Relaxed point defects in NaGeGaS4 (P21/c)

Each is one defect in a periodic cell, named by the atoms that it adds and removes. Nearby atoms may have rearranged, and its site needn't be the most stable one. Unless it was free, the lattice is the bulk crystal's, which may come from another functional.

One S vacancy (Ga8Ge8Na8S31, charge +2), loosely relaxed in r2SCAN+rVV10:
55
Lattice="-6.534 0 6.9505 -6.655 0 -7.181 0 -15.1794 0" pbc="T T T"
S -6.847 -3.109 -6.65
Ge -6.284 -13.87 -6.546
Na -5.014 -1.654 -4.984
S -5.305 -13.868 -4.57
Ga -4.642 -11.629 -4.375
S -5.303 -7.592 -4.177
Ge -7.261 -6.469 -4.161
S -6.78 -10.854 -4.092
S -6.733 -4.617 -3.104
S -7.435 -1.352 -3.149
Na -7.835 -13.268 -3.009
S -8.474 -7.939 -2.966
Ga -8.67 -3.515 -2.972
Ge -6.52 -9.031 -2.905
S -9.923 -11.434 -2.63
S -3.384 -11.41 -2.556
Na -4.268 -6.623 -1.65
S -12.27 -8.741 -1.179
Ge -6.638 -1.018 -1.22
S -9.896 -3.517 -1.076
S -3.525 -4.008 -1.023
Ga -11.275 -10.879 -0.944
Ga -4.73 -11.223 -0.769
S -5.705 -9.094 -0.846
Na -12.094 -5.688 -0.794
S -11.745 -0.264 -0.824
S -4.679 -0.236 -0.747
S -6.693 -12.415 -0.455
Ge -0.603 -1.222 -0.535
S -6.881 -5.382 0.525
Ga -8.725 -4.184 0.649
S -7.763 -0.538 0.578
S -1.651 -14.883 0.739
Ge -6.015 -14.157 0.674
S -9.958 -10.949 0.844
Na -1.284 -9.533 0.79
Ga -2.207 -4.177 0.777
S -3.304 -11.453 0.932
Na -7.957 -9.1 0.856
S -1.367 -6.346 0.939
S -9.918 -3.934 2.463
S -3.452 -3.57 2.534
S -5.372 -13.965 2.74
Ge -6.609 -6 2.658
Ga -4.548 -11.684 2.759
S -4.794 -7.28 2.787
S -6.565 -10.634 2.861
Na -5.402 -1.691 3.23
S -8.09 -7.547 3.401
Ge -6.174 -8.714 3.867
S -6.503 -4.352 4.12
Na -7.815 -13.185 4.21
Ga -8.624 -3.511 4.285
S -8.021 -1.257 4.379
S -6.585 -12.023 6.475

One S vacancy (Ga8Ge8Na8S31, charge -2), relaxed in r2SCAN+rVV10:
55
Lattice="-6.534 0 6.9505 -6.655 0 -7.181 0 -15.1794 0" pbc="T T T"
S -6.694 -3.147 -6.844
Ge -6.18 -13.978 -6.534
S -5.33 -13.971 -4.498
S -5.045 -7.401 -4.422
Ge -7.033 -6.346 -4.375
Na -5.628 -1.905 -4.398
Ga -4.475 -11.789 -4.206
S -6.496 -10.76 -3.947
S -6.715 -4.436 -3.365
Ga -8.792 -3.396 -3.125
Ge -6.066 -8.821 -2.987
S -8.087 -7.81 -3.02
S -7.994 -1.302 -2.961
Na -7.376 -13.401 -2.499
S -9.69 -11.569 -2.52
S -3.244 -11.819 -2.354
S -9.961 -4.198 -1.368
S -3.355 -3.981 -1.274
Na -12.194 -5.768 -1.136
S -11.867 -8.842 -1.007
S -5.075 -8.76 -1.039
Na -5.659 -5.573 -0.956
S -11.548 -0.229 -0.867
Ga -10.984 -11.032 -0.794
S -5.889 -15.09 -0.602
Ga -4.526 -11.094 -0.643
Ge -7.877 -1.159 -0.577
S -6.62 -11.765 -0.309
S -6.702 -3.136 0.091
S -1.539 -14.973 0.44
Ga -8.622 -4.197 0.438
Ga -2.089 -4.15 0.553
S -7.903 -6.459 0.739
Na -7.429 -9.396 0.795
S -1.283 -6.36 0.786
Ge -6.922 -13.729 0.982
Na -0.962 -9.448 0.953
S -9.739 -11.08 1.057
S -3.174 -11.067 1.14
Na -5.087 -1.443 1.761
S -9.946 -3.619 2.167
S -3.453 -3.698 2.25
S -5.191 -13.918 2.657
Ge -7.004 -6.419 2.748
S -5.014 -7.481 2.765
Ga -4.391 -11.83 2.877
S -6.456 -10.794 3.16
S -6.578 -4.505 3.711
Ga -8.592 -3.458 3.924
S -8.091 -7.828 4.141
S -7.658 -1.312 4.1
Ge -6.103 -8.888 4.153
Na -7.466 -13.403 4.312
Ge -6.881 -1.27 6.161
S -6.38 -12.032 6.622

One S vacancy (Ga8Ge8Na8S31, charge +1, atomic moments summing to 0.6 μB), loosely relaxed in r2SCAN+rVV10:
55
Lattice="-6.534 0 6.9505 -6.655 0 -7.181 0 -15.1794 0" pbc="T T T"
S -6.863 -3.123 -6.692
Ge -6.252 -13.86 -6.539
Na -5.284 -1.684 -4.75
S -5.251 -13.847 -4.578
Ga -4.643 -11.61 -4.341
S -5.338 -7.584 -4.222
Ge -7.285 -6.426 -4.167
S -6.797 -10.878 -4.049
S -6.725 -4.567 -3.162
Ga -8.623 -3.311 -3.03
Na -7.75 -13.464 -2.904
Ge -6.521 -9.019 -2.924
S -8.455 -7.898 -2.913
S -7.535 -1.248 -2.945
S -9.899 -11.519 -2.619
S -3.341 -11.432 -2.543
Na -4.392 -6.58 -1.682
S -12.182 -8.727 -1.233
S -9.911 -3.594 -1.166
S -3.517 -4.073 -1.083
Ga -11.241 -10.889 -0.958
S -5.641 -9.077 -0.891
Ge -6.603 -1.579 -0.922
Ga -4.706 -11.254 -0.772
Na -12.115 -5.641 -0.779
S -11.759 -0.252 -0.839
S -4.701 -0.382 -0.67
S -6.659 -12.446 -0.485
Ge -0.606 -1.207 -0.527
S -6.859 -5.319 0.509
Ge -6.024 -14.257 0.615
Ga -8.698 -4.077 0.578
S -7.774 -0.516 0.736
S -1.606 -14.867 0.781
Na -1.193 -9.535 0.8
Na -7.867 -9.186 0.823
Ga -2.237 -4.154 0.753
S -3.293 -11.359 0.948
S -9.987 -10.861 0.881
S -1.404 -6.332 0.941
S -9.907 -3.777 2.385
S -3.458 -3.509 2.502
Ge -6.64 -5.965 2.634
S -5.345 -13.952 2.699
S -4.806 -7.237 2.685
Ga -4.53 -11.741 2.758
S -6.536 -10.621 2.877
Na -5.567 -1.677 2.984
S -8.088 -7.541 3.391
Ge -6.144 -8.673 3.826
S -6.511 -4.335 4.12
Na -7.764 -13.213 4.177
Ga -8.637 -3.479 4.235
S -8.079 -1.231 4.424
S -6.566 -12.001 6.491

One S vacancy (Ga8Ge8Na8S31, charge -1, atomic moments summing to 0.7 μB), relaxed in r2SCAN+rVV10:
55
Lattice="-6.534 0 6.9505 -6.655 0 -7.181 0 -15.1794 0" pbc="T T T"
S -6.672 -3.123 -6.754
Ge -6.235 -13.948 -6.522
S -5.39 -13.928 -4.484
Na -5.568 -1.858 -4.357
Ga -4.538 -11.744 -4.279
Ge -7.033 -6.322 -4.264
S -5.031 -7.343 -4.216
S -6.559 -10.7 -4.037
S -6.698 -4.411 -3.231
S -8.151 -7.785 -2.965
Ga -8.746 -3.37 -3.009
Ge -6.152 -8.829 -2.939
S -7.946 -1.217 -2.919
Na -7.617 -13.283 -2.807
S -9.825 -11.594 -2.619
S -3.248 -11.662 -2.471
S -9.981 -3.962 -1.239
S -11.95 -8.869 -1.066
Na -12.094 -5.754 -1.072
S -3.348 -3.976 -1.135
Ga -11.094 -11.054 -0.868
S -5.267 -8.894 -0.93
Na -5.571 -5.603 -0.9
S -11.596 -0.186 -0.855
S -5.204 -0.079 -0.797
Ga -4.578 -11.174 -0.732
Ge -7.318 -1.03 -0.692
S -6.659 -12.007 -0.466
S -6.676 -2.998 0.272
S -1.582 -14.976 0.521
Ga -8.636 -4.082 0.546
Ge -6.57 -14.022 0.62
Na -7.576 -9.504 0.735
S -7.847 -6.31 0.71
Ga -2.044 -4.155 0.658
S -9.788 -11.205 0.931
Na -1.115 -9.453 0.862
S -1.208 -6.341 0.865
S -3.232 -11.265 1.049
Na -4.677 -1.387 1.729
S -9.964 -3.638 2.298
S -3.396 -3.706 2.378
S -5.364 -13.975 2.622
S -5.025 -7.471 2.743
Ge -7.004 -6.384 2.75
Ga -4.517 -11.851 2.786
S -6.544 -10.806 3.065
S -6.577 -4.515 3.803
S -8.143 -7.859 4.027
Ga -8.595 -3.477 4.048
Ge -6.147 -8.899 4.074
S -7.724 -1.322 4.199
Na -7.627 -13.452 4.356
Ge -6.917 -1.27 6.238
S -6.486 -12.03 6.595

One Ga vacancy (Ga7Ge8Na8S32, charge -3), loosely relaxed in r2SCAN+rVV10:
55
Lattice="-6.534 0 6.9505 -6.655 0 -7.181 0 -15.1794 0" pbc="T T T"
S -6.975 -3.012 -6.804
Ge -6.089 -13.928 -6.389
S -5.112 -13.855 -4.403
Na -5.432 -2.253 -4.438
Ga -4.372 -11.655 -4.278
S -5.102 -7.307 -4.259
Ge -7.133 -6.296 -4.347
S -6.453 -10.741 -4.057
S -6.873 -4.447 -3.204
Ga -8.854 -3.316 -3.18
S -8.221 -7.869 -3.091
Ge -6.192 -8.813 -3.006
Na -7.534 -13.451 -2.775
S -7.78 -1.209 -2.78
S -9.665 -11.605 -2.592
S -3.027 -11.463 -2.503
S -10.144 -3.863 -1.481
S -3.565 -4.078 -1.395
S -11.867 -8.837 -1.165
S -5.349 -8.879 -0.952
Ga -10.995 -10.992 -0.89
Na -5.614 -5.601 -0.857
Na -12.334 -5.351 -0.904
Ga -4.356 -10.979 -0.771
Ge -7.018 -1.355 -0.708
S -11.596 -0.265 -0.692
S -4.916 -0.516 -0.641
S -6.275 -12.188 -0.537
Ga -9.046 -4.351 0.429
Ga -2.429 -3.972 0.39
S -6.972 -3.239 0.381
S -7.971 -14.93 0.588
Ge -5.89 -14.073 0.554
S -7.837 -6.438 0.588
S -1.465 -14.821 0.904
S -9.659 -11.055 0.904
Na -7.553 -9.24 0.914
Na -0.935 -9.175 0.918
S -1.407 -6.243 0.851
S -3.044 -10.992 1.039
S -10.552 -4.425 1.949
S -3.502 -3.207 2.228
S -4.945 -13.954 2.544
S -5.06 -7.485 2.596
Ga -4.277 -11.741 2.746
Ge -7.07 -6.314 2.693
Na -6.056 -2.254 2.848
S -6.352 -10.856 3.016
S -8.14 -7.996 3.87
S -6.954 -4.589 3.873
Ge -6.104 -8.872 3.979
Na -7.36 -13.306 4.285
S -7.903 -0.825 4.35
Ge -7.092 -1.088 6.301
S -6.329 -12.034 6.64

One Ga vacancy (Ga7Ge8Na8S32, charge -2, atomic moments summing to 0.6 μB), loosely relaxed in r2SCAN+rVV10:
55
Lattice="-6.534 0 6.9505 -6.655 0 -7.181 0 -15.1794 0" pbc="T T T"
S -6.881 -3.045 -6.803
Ge -6.069 -13.939 -6.399
Na -5.397 -2.088 -4.558
S -5.118 -13.845 -4.404
Ga -4.372 -11.649 -4.283
Ge -7.108 -6.308 -4.305
S -5.086 -7.312 -4.216
S -6.46 -10.734 -4.042
S -6.83 -4.407 -3.259
Ga -8.835 -3.316 -3.184
Ge -6.192 -8.822 -2.98
S -8.209 -7.835 -3.03
Na -7.549 -13.4 -2.829
S -7.796 -1.199 -2.818
S -9.674 -11.543 -2.604
S -3.04 -11.474 -2.5
S -3.272 -4.207 -1.486
S -10.143 -3.889 -1.502
S -11.913 -8.843 -1.125
Na -5.532 -5.706 -0.976
Na -12.274 -5.477 -0.962
Ga -11.008 -11.002 -0.884
S -5.34 -8.885 -0.938
Ga -4.373 -11.015 -0.767
Ge -6.991 -1.321 -0.755
S -4.923 -0.415 -0.725
S -11.558 -0.293 -0.668
S -6.332 -12.162 -0.531
S -6.873 -3.275 0.228
Ga -9.009 -4.287 0.413
Ga -2.261 -4.079 0.455
S -7.973 -14.98 0.604
Ge -5.923 -14.045 0.555
S -7.847 -6.403 0.642
Na -7.592 -9.252 0.848
S -1.436 -14.865 0.9
S -9.662 -11.067 0.899
Na -0.92 -9.271 0.897
S -1.354 -6.292 0.872
S -3.034 -11.029 1.016
S -10.401 -4.249 2.035
S -3.491 -3.343 2.187
S -4.996 -13.906 2.549
Ga -4.281 -11.7 2.738
S -5.173 -7.196 2.843
Ge -7.303 -6.313 2.809
Na -6.166 -2.391 2.82
S -6.335 -10.74 2.968
S -8.273 -8.077 3.877
Ge -6.159 -8.807 4.029
S -7.375 -4.581 4.101
Na -7.377 -13.305 4.26
S -7.877 -0.854 4.353
Ge -7.05 -1.102 6.298
S -6.337 -12.058 6.615

One Ge vacancy (Ga8Ge7Na8S32, charge -4), loosely relaxed in r2SCAN+rVV10:
55
Lattice="-6.534 0 6.9505 -6.655 0 -7.181 0 -15.1794 0" pbc="T T T"
S -6.875 -3.046 -6.756
Ge -6.199 -13.851 -6.426
Na -7.371 -9.456 -6.371
S -5.005 -13.803 -4.46
S -5.259 -7.42 -4.446
Ge -7.288 -6.413 -4.358
Ga -4.29 -11.668 -4.242
S -6.434 -10.789 -4.009
Na -7.65 -13.514 -3.255
S -6.855 -4.575 -3.252
Ga -8.82 -3.418 -3.093
Ge -6.254 -8.855 -3.033
S -8.305 -7.94 -3.028
S -7.852 -1.312 -2.855
S -9.678 -11.602 -2.602
S -2.98 -11.367 -2.45
S -10.092 -4.031 -1.344
S -11.719 -8.721 -1.199
S -3.506 -4.122 -1.189
S -5.308 -8.726 -1.046
Na -5.65 -5.716 -0.959
Ga -10.991 -11.009 -0.873
Na -12.499 -5.359 -0.866
Ga -4.326 -10.885 -0.772
Ge -7.046 -1.231 -0.815
Na -1.14 -0.808 -0.779
S -4.98 -0.333 -0.782
S -11.626 -0.019 -0.763
S -6.308 -12.01 -0.626
S -8.055 -14.774 0.344
S -6.831 -3.113 0.341
Ge -5.983 -13.911 0.448
Ga -8.833 -4.23 0.48
Ga -2.143 -3.993 0.609
S -7.867 -6.389 0.659
Na -7.352 -9.472 0.777
S -9.668 -10.873 0.934
S -1.579 -6.414 0.861
S -3.214 -10.652 1.139
S -1.584 -14.303 1.322
Na -11.287 -1.524 1.612
S -10.236 -4.104 2.196
S -3.542 -3.522 2.345
S -5.091 -13.867 2.451
S -5.026 -7.338 2.617
Ge -7.03 -6.314 2.715
Ga -4.343 -11.698 2.775
Na -5.898 -1.801 2.807
S -6.403 -10.75 3.103
S -8.47 -1.246 3.652
S -6.817 -4.434 3.793
Ga -8.934 -3.352 3.93
Ge -6.036 -8.799 4.017
S -8.083 -7.839 4.001
S -6.35 -11.871 6.632

One interstitial S atom (Ga8Ge8Na8S33, charge -2), loosely relaxed in r2SCAN+rVV10:
57
Lattice="-6.534 0 6.9505 -6.655 0 -7.181 0 -15.1794 0" pbc="T T T"
S -6.573 -3.143 -6.768
Ge -6.282 -13.82 -6.48
S -5.545 -13.777 -4.402
Ge -7.014 -6.343 -4.387
Na -5.193 -1.493 -4.342
Ga -4.694 -11.615 -4.154
S -5.109 -7.519 -4.246
S -6.801 -10.716 -3.88
S -6.576 -4.444 -3.397
Ga -8.608 -3.4 -3.159
S -8.318 -7.642 -3.094
S -7.771 -1.273 -3.065
Ge -6.4 -8.803 -2.901
S -9.919 -11.773 -2.486
Na -7.779 -13.55 -2.432
S -3.446 -11.302 -2.319
Na -2.576 -13.896 -1.725
S -4.532 -0.675 -1.645
S -9.883 -3.874 -1.374
S -3.181 -4.25 -1.329
S -11.815 -8.73 -1.195
Na -12.028 -5.652 -1.207
Ge -6.526 -1.257 -1.171
Na -5.546 -5.723 -1.051
Ga -11.248 -10.975 -0.877
S -5.647 -8.677 -0.84
S -11.525 -0.082 -0.705
Ga -4.749 -10.848 -0.561
S -6.719 -11.968 -0.371
S -6.41 -3.173 0.015
S -7.867 -0.054 0.161
Ga -8.508 -3.965 0.396
Ga -1.965 -4.166 0.529
S -1.522 -15.051 0.636
S -7.898 -6.222 0.627
S -1.109 -6.349 0.724
Na -0.926 -9.447 0.825
S -10.086 -10.901 1.016
Na -7.744 -9.567 0.971
Ge -6.792 -13.573 1.236
S -3.402 -10.668 1.209
S -4.719 -13.964 1.953
S -9.776 -3.38 2.149
S -3.295 -3.638 2.241
Na -5.435 -1.718 2.29
S -4.911 -7.329 2.536
Ge -6.901 -6.285 2.594
S -8.201 -13.208 2.781
Ga -4.494 -11.827 2.819
S -6.538 -10.811 3.213
S -6.456 -4.398 3.638
Ge -5.958 -8.808 3.912
S -7.983 -7.768 3.88
Ga -8.489 -3.392 3.972
S -7.585 -1.27 4.261
Ge -6.78 -1.244 6.311
S -6.641 -11.984 6.547

One interstitial Na atom (Ga8Ge8Na9S32, charge +1), loosely relaxed in r2SCAN+rVV10:
57
Lattice="-6.534 0 6.9505 -6.655 0 -7.181 0 -15.1794 0" pbc="T T T"
S -6.701 -3.06 -6.814
Ge -6.363 -13.801 -6.565
S -5.194 -13.878 -4.687
Na -5.546 -1.896 -4.486
Ge -7.083 -6.337 -4.3
Ga -4.585 -11.641 -4.243
S -5.117 -7.441 -4.175
S -6.667 -10.766 -3.999
S -6.687 -4.438 -3.266
S -8.284 -7.786 -3.041
Ga -8.704 -3.388 -3.03
Na -7.461 -13.352 -2.944
Ge -6.32 -8.872 -2.916
S -7.772 -1.204 -2.76
S -9.858 -11.682 -2.445
S -3.291 -11.62 -2.443
S -10.012 -3.822 -1.277
S -3.405 -4.04 -1.151
S -11.828 -15.167 -1.055
S -11.979 -8.72 -1.113
Na -12.066 -5.681 -1.104
Na -5.488 -5.877 -1.049
S -5.507 -8.959 -0.864
Ga -11.203 -10.85 -0.844
Ge -6.812 -1.392 -0.791
Ga -4.589 -11.102 -0.683
S -4.845 -0.31 -0.744
S -6.58 -12.249 -0.408
Na -9.593 -13.513 -0.128
S -6.542 -3.328 0.188
Ga -8.668 -4.13 0.474
Ge -5.959 -14.095 0.623
S -7.91 -6.342 0.644
Ga -2.082 -4.097 0.635
S -1.642 -14.906 0.695
S -1.208 -6.274 0.818
S -7.847 -0.153 0.803
Na -7.716 -9.269 0.941
Na -1.202 -9.291 0.911
S -9.872 -10.981 0.962
S -3.23 -11.209 1.093
S -9.945 -3.619 2.237
S -3.349 -3.479 2.358
Na -5.665 -1.949 2.556
S -5.146 -14.001 2.659
S -5.063 -7.44 2.67
Ge -7.04 -6.356 2.672
Ga -4.451 -11.787 2.862
S -6.507 -10.811 3.089
S -6.631 -4.49 3.773
S -8.185 -7.854 3.921
Ge -6.176 -8.843 4.027
Ga -8.673 -3.496 4.057
Na -7.548 -13.321 4.334
S -7.954 -1.263 4.284
Ge -7.087 -1.191 6.296
S -6.597 -11.846 6.631

One interstitial Ga atom (Ga9Ge8Na8S32, charge +3), loosely relaxed in r2SCAN+rVV10:
57
Lattice="-6.534 0 6.9505 -6.655 0 -7.181 0 -15.1794 0" pbc="T T T"
S -6.647 -3.077 -6.793
Ge -6.259 -13.913 -6.533
Na -5.193 -1.707 -4.699
Ge -7.054 -6.326 -4.47
S -5.501 -13.946 -4.431
S -4.986 -7.511 -4.373
S -6.592 -10.556 -4.329
Ga -4.604 -11.925 -4.163
S -6.475 -4.573 -3.352
S -8.22 -7.722 -3.108
Ga -8.53 -3.542 -3.049
Ge -6.289 -8.807 -2.921
S -7.53 -1.439 -2.943
S -9.68 -11.647 -2.697
S -3.261 -11.507 -2.487
Na -8.215 -13.958 -2.446
S -9.827 -3.897 -1.276
S -3.348 -3.937 -1.184
S -11.612 -8.857 -1.095
Na -12.008 -5.471 -1.135
Ga -11.03 -11.209 -1.044
S -5.408 -8.868 -0.943
Na -5.529 -5.608 -0.858
Ge -6.816 -1.374 -0.845
S -11.59 -0.14 -0.839
Ga -4.593 -11.12 -0.73
S -4.899 -0.204 -0.717
S -6.625 -12.079 -0.497
S -6.496 -3.208 0.323
S -8.1 -15.112 0.362
S -1.588 -14.917 0.484
Ge -6.153 -13.998 0.526
Ga -8.568 -4.147 0.533
Ga -2.03 -4.068 0.581
S -7.852 -6.412 0.749
S -1.124 -6.341 0.657
Na -7.495 -9.47 0.903
S -3.237 -11.142 1.035
S -10.008 -10.823 1.03
Ga -11.781 -9.328 1.151
Na -2.866 -8.44 1.328
S -9.905 -3.722 2.255
S -3.265 -3.842 2.416
S -5.391 -13.94 2.607
Na -5.259 -1.878 2.551
Ga -4.492 -11.822 2.757
Ge -7.04 -6.343 2.786
S -5.057 -7.484 2.899
S -6.521 -10.823 3.246
S -6.552 -4.456 3.759
Ga -8.588 -3.442 4.02
S -7.692 -1.28 4.148
Ge -6.27 -8.862 4.171
S -8.183 -7.758 4.17
Na -7.785 -13.512 4.469
Ge -6.922 -1.23 6.21
S -6.446 -11.943 6.636

One interstitial Ga atom (Ga9Ge8Na8S32, charge +1), loosely relaxed in r2SCAN+rVV10:
57
Lattice="-6.534 0 6.9505 -6.655 0 -7.181 0 -15.1794 0" pbc="T T T"
S -6.762 -3.153 -6.705
Ge -6.274 -13.887 -6.425
Na -5.332 -1.492 -4.692
S -5.423 -13.861 -4.388
S -5.297 -7.602 -4.317
Ge -7.259 -6.486 -4.332
Ga -4.634 -11.653 -4.198
S -6.751 -10.84 -3.908
S -6.643 -4.608 -3.331
Ga -8.551 -3.366 -3.08
S -8.414 -7.859 -2.983
Ge -6.417 -8.939 -2.878
S -7.609 -1.276 -2.885
Na -7.8 -13.406 -2.673
Na -10.862 -5.949 -2.597
S -9.877 -11.577 -2.533
S -3.3 -11.454 -2.427
S -9.874 -3.781 -1.266
S -3.431 -3.996 -1.169
S -12.027 -8.804 -1.117
Na -5.529 -5.893 -0.989
S -5.545 -8.86 -0.863
Ga -11.2 -10.993 -0.839
Ge -6.815 -1.281 -0.813
Ga -4.606 -11.033 -0.668
S -11.623 -0.213 -0.686
S -4.88 -0.168 -0.692
S -6.614 -12.094 -0.413
S -6.425 -3.199 0.224
S -8.06 -15.131 0.504
Ga -8.493 -4.018 0.489
Ge -6.123 -13.973 0.614
Ga -2.137 -4.223 0.639
S -1.597 -14.972 0.688
S -8.102 -6.294 0.707
S -1.447 -6.418 0.822
Na -7.733 -9.513 0.881
Na -1.067 -9.494 0.897
Ga -11.405 -5.12 0.892
S -9.924 -11.128 0.981
S -3.281 -11.164 1.11
S -9.822 -3.356 2.199
S -3.371 -3.689 2.456
S -5.263 -7.588 2.585
Na -5.41 -1.758 2.554
S -5.335 -13.963 2.673
Ge -7.21 -6.443 2.724
Ga -4.53 -11.756 2.861
S -6.627 -10.88 3.119
S -6.648 -4.582 3.759
S -8.335 -7.919 3.978
Ge -6.326 -8.937 4.086
Ga -8.596 -3.461 4.123
Na -7.772 -13.35 4.348
S -7.73 -1.308 4.3
Ge -6.961 -1.237 6.371
S -6.568 -12.034 6.603

One interstitial Ga atom (Ga9Ge8Na8S32, charge +2, atomic moments summing to 0.7 μB), relaxed in r2SCAN+rVV10:
57
Lattice="-6.534 0 6.9505 -6.655 0 -7.181 0 -15.1794 0" pbc="T T T"
S -6.619 -3.133 -6.813
Ge -6.278 -13.902 -6.528
Na -5.307 -1.73 -4.65
S -5.507 -13.908 -4.431
Ge -6.967 -6.274 -4.317
Ga -4.601 -11.869 -4.161
S -6.553 -10.522 -4.142
S -4.918 -7.359 -4.061
S -6.542 -4.439 -3.256
S -8.16 -7.687 -2.991
Ga -8.621 -3.469 -3.049
S -7.666 -1.337 -2.941
Ge -6.215 -8.773 -2.777
S -9.771 -11.62 -2.646
Na -8.101 -13.783 -2.455
S -3.226 -11.519 -2.484
S -9.943 -3.821 -1.292
S -11.833 -8.833 -1.175
Na -12.002 -5.631 -1.204
S -3.281 -4.078 -1.182
Ga -11.148 -11.087 -1.021
Ge -6.891 -1.329 -0.868
S -5.356 -8.888 -0.791
Na -5.525 -5.622 -0.847
S -4.934 -0.227 -0.766
S -11.603 -0.139 -0.829
Ga -4.534 -11.137 -0.706
S -6.574 -12.101 -0.506
S -6.57 -3.177 0.272
S -8.121 -15.062 0.374
S -1.583 -14.975 0.53
Ge -6.137 -14.014 0.525
Ga -8.647 -4.11 0.492
S -7.92 -6.359 0.61
Ga -1.984 -4.144 0.608
S -1.031 -6.366 0.797
Na -7.588 -9.449 0.87
S -10.032 -10.837 1.013
S -3.179 -11.291 1.054
Ga -11.752 -9.167 1.24
Na -2.574 -8.648 1.488
S -9.927 -3.69 2.264
S -3.289 -3.782 2.372
Na -5.333 -1.895 2.52
S -5.341 -14.033 2.592
S -5.047 -7.497 2.564
Ge -7.026 -6.376 2.623
Ga -4.497 -11.882 2.764
S -6.534 -10.898 3.063
S -6.54 -4.523 3.688
Ge -6.148 -8.915 3.942
S -8.118 -7.855 3.926
Ga -8.565 -3.503 4.014
S -7.704 -1.325 4.183
Na -7.695 -13.463 4.424
Ge -6.913 -1.261 6.239
S -6.522 -11.952 6.646

One interstitial Ge atom (Ga8Ge9Na8S32, charge +2), loosely relaxed in r2SCAN+rVV10:
57
Lattice="-6.534 0 6.9505 -6.655 0 -7.181 0 -15.1794 0" pbc="T T T"
S -6.749 -3.285 -6.991
Ge -6.31 -13.975 -6.56
Ge -5.719 -2.454 -4.863
S -5.543 -13.824 -4.505
Ga -4.576 -11.688 -4.388
Ge -6.9 -6.296 -4.41
S -4.884 -7.247 -4.323
S -6.534 -10.568 -4.065
S -6.703 -4.245 -3.471
Ga -8.848 -3.372 -3.097
Ge -5.987 -8.729 -3.01
Na -7.848 -13.383 -2.828
S -7.912 -7.528 -2.843
S -8.127 -1.201 -2.765
Na -3.655 -14.717 -2.678
S -9.8 -11.501 -2.686
S -3.268 -11.894 -2.571
S -10.087 -4.176 -1.428
S -3.542 -4.048 -1.195
S -11.961 -8.921 -1.077
S -5.089 -8.908 -1.006
Na -5.692 -5.855 -1.014
Ga -11.075 -11.087 -0.904
S -11.698 -0.264 -0.889
Ga -4.45 -11.151 -0.812
Ge -7.25 -1.292 -0.75
S -6.519 -12.121 -0.594
S -5.164 -0.422 -0.56
S -6.842 -3.233 0.21
Ga -8.804 -4.328 0.36
Na -7.61 -9.499 0.493
S -1.645 -15.059 0.616
S -8.252 -14.961 0.585
Ge -6.231 -13.955 0.583
Ga -2.191 -4.279 0.574
S -7.975 -6.474 0.7
Na -1.125 -9.427 0.789
S -1.214 -6.378 0.795
S -3.107 -11.356 0.946
S -9.742 -11.262 0.868
S -10.163 -3.795 2.142
S -3.444 -3.59 2.268
Na -5.588 -1.811 2.39
S -5.272 -13.923 2.563
Ga -4.434 -11.708 2.696
Ge -7.11 -6.391 2.736
S -6.459 -10.648 2.846
S -5.045 -7.273 2.863
S -6.795 -4.412 3.658
Ga -8.831 -3.51 4.006
Na -7.301 -12.954 4.147
Ge -6.135 -8.844 4.063
S -8.147 -7.823 4.114
S -7.95 -1.322 4.203
Na -5.484 -6.033 5.758
Ge -7.043 -1.254 6.233
S -6.484 -12.048 6.571

One interstitial Ge atom (Ga8Ge9Na8S32, charge +1, atomic moments summing to 0.7 μB), loosely relaxed in r2SCAN+rVV10:
57
Lattice="-6.534 0 6.9505 -6.655 0 -7.181 0 -15.1794 0" pbc="T T T"
Ge -6.469 -13.959 -6.735
S -6.502 -3.242 -6.689
S -5.647 -13.915 -4.677
Ge -5.51 -2.691 -4.604
Ga -4.639 -11.826 -4.412
S -5.01 -7.374 -4.352
Ge -7.016 -6.393 -4.33
S -6.585 -10.694 -4.048
S -6.71 -4.431 -3.264
Ga -8.838 -3.448 -3.053
Ge -6.059 -8.845 -2.999
Na -3.889 -14.94 -2.87
Na -7.885 -13.404 -2.872
S -8.025 -7.734 -2.85
S -8.14 -1.268 -2.798
S -9.862 -11.529 -2.672
S -3.391 -12.144 -2.561
S -10.044 -4.311 -1.393
S -11.9 -0.08 -1.218
S -5.042 -8.957 -1.053
S -3.291 -3.837 -1.135
S -11.885 -8.847 -1.026
Ga -11.094 -11.057 -0.872
Na -5.328 -5.734 -0.946
Ga -4.472 -11.208 -0.827
Ge -7.312 -1.26 -0.765
S -6.596 -12.039 -0.605
S -5.248 -0.335 -0.599
S -6.859 -3.146 0.273
S -8.378 -14.863 0.43
S -1.814 -14.932 0.364
Ga -8.738 -4.407 0.377
Ge -6.349 -13.89 0.54
Na -7.591 -9.447 0.564
S -7.636 -6.437 0.686
Ga -1.961 -4.129 0.666
Na -1.096 -9.446 0.812
S -9.771 -11.249 0.914
S -1.349 -6.391 0.888
S -3.161 -11.317 0.967
S -10.058 -4.169 2.247
S -3.397 -3.594 2.285
Na -5.493 -1.725 2.393
S -5.378 -13.87 2.515
Ga -4.506 -11.682 2.705
Ge -6.858 -6.272 2.759
S -6.503 -10.582 2.948
S -4.852 -7.262 2.906
S -6.603 -4.295 3.703
S -8.079 -1.182 3.765
Ga -8.685 -3.396 3.926
Ge -6.036 -8.76 4.109
Na -7.342 -13.066 4.246
S -7.989 -7.625 4.156
Na -5.68 -5.878 5.99
Ge -7.221 -1.273 5.999
S -6.537 -11.912 6.58
